Relaxed structures: I4/m Hf5Te4(100) on Fd-3m C(110)

2 cells of Hf5Te4(100) on 9 of C(110), with [001] along [1-1-4]; the film is strained by +0.1% and +0.0% in the plane and −0.2% along its normal. The learned potential PET-MAD placed the film on the substrate, for up to three pairs of terminations. DFT then relaxed up to 6 Å on each side of the interface, with the rest of the substrate held and the rest of the film rigid, and the same atoms of each slab alone.

The strained slab of I4/m Hf5Te4(100) alone (30 Hf and 24 Te atoms), relaxed in r2SCAN+rVV10:
54
Lattice="2.5165 7.1176 0 -10.0658 3.5588 0 0 0 30.24" pbc="T T F"
Te 0.118 2.713 6.751
Te 1.377 6.272 6.751
Hf -8.885 3.895 7.963
Hf -7.627 7.453 7.963
Hf -1.711 1.357 8.558
Hf -0.452 4.916 8.558
Te -6.546 5.069 9.205
Te -5.288 8.628 9.205
Hf 0.638 2.529 9.852
Hf 1.897 6.088 9.852
Te -2.279 3.56 10.312
Te -1.021 7.119 10.312
Hf -8.086 3.612 11.227
Hf -6.827 7.171 11.227
Hf -1.343 1.228 11.801
Hf -0.084 4.787 11.801
Te -5.514 2.695 12.096
Te -4.256 6.254 12.096
Te -8.891 5.902 12.841
Te -7.633 9.461 12.841
Hf -3.045 3.828 13.097
Hf -1.786 7.387 13.097
Hf -6.277 4.96 13.708
Hf -5.018 8.519 13.708
Te -2.134 1.502 14.576
Te -0.876 5.061 14.576
Hf -4.997 2.512 15.121
Hf -3.738 6.071 15.121
Te -7.858 3.518 15.666
Te -6.6 7.076 15.666
Hf -2.457 3.619 16.533
Hf -1.198 7.178 16.533
Hf -5.692 4.755 17.141
Hf -4.434 8.314 17.141
Te 0.155 2.68 17.399
Te 1.414 6.239 17.399
Te -4.486 2.331 18.143
Te -3.228 5.89 18.143
Hf -8.662 3.8 18.429
Hf -7.404 7.358 18.429
Hf -1.901 1.41 19.034
Hf -0.642 4.968 19.034
Te -6.459 5.022 19.944
Te -5.201 8.58 19.944
Hf 0.672 2.5 20.386
Hf 1.93 6.059 20.386
Te -2.187 3.513 21.061
Te -0.929 7.072 21.061
Hf -8.307 3.675 21.704
Hf -7.049 7.234 21.704
Hf -1.107 1.128 22.283
Hf 0.152 4.687 22.283
Te -8.85 5.869 23.53
Te -7.592 9.428 23.53
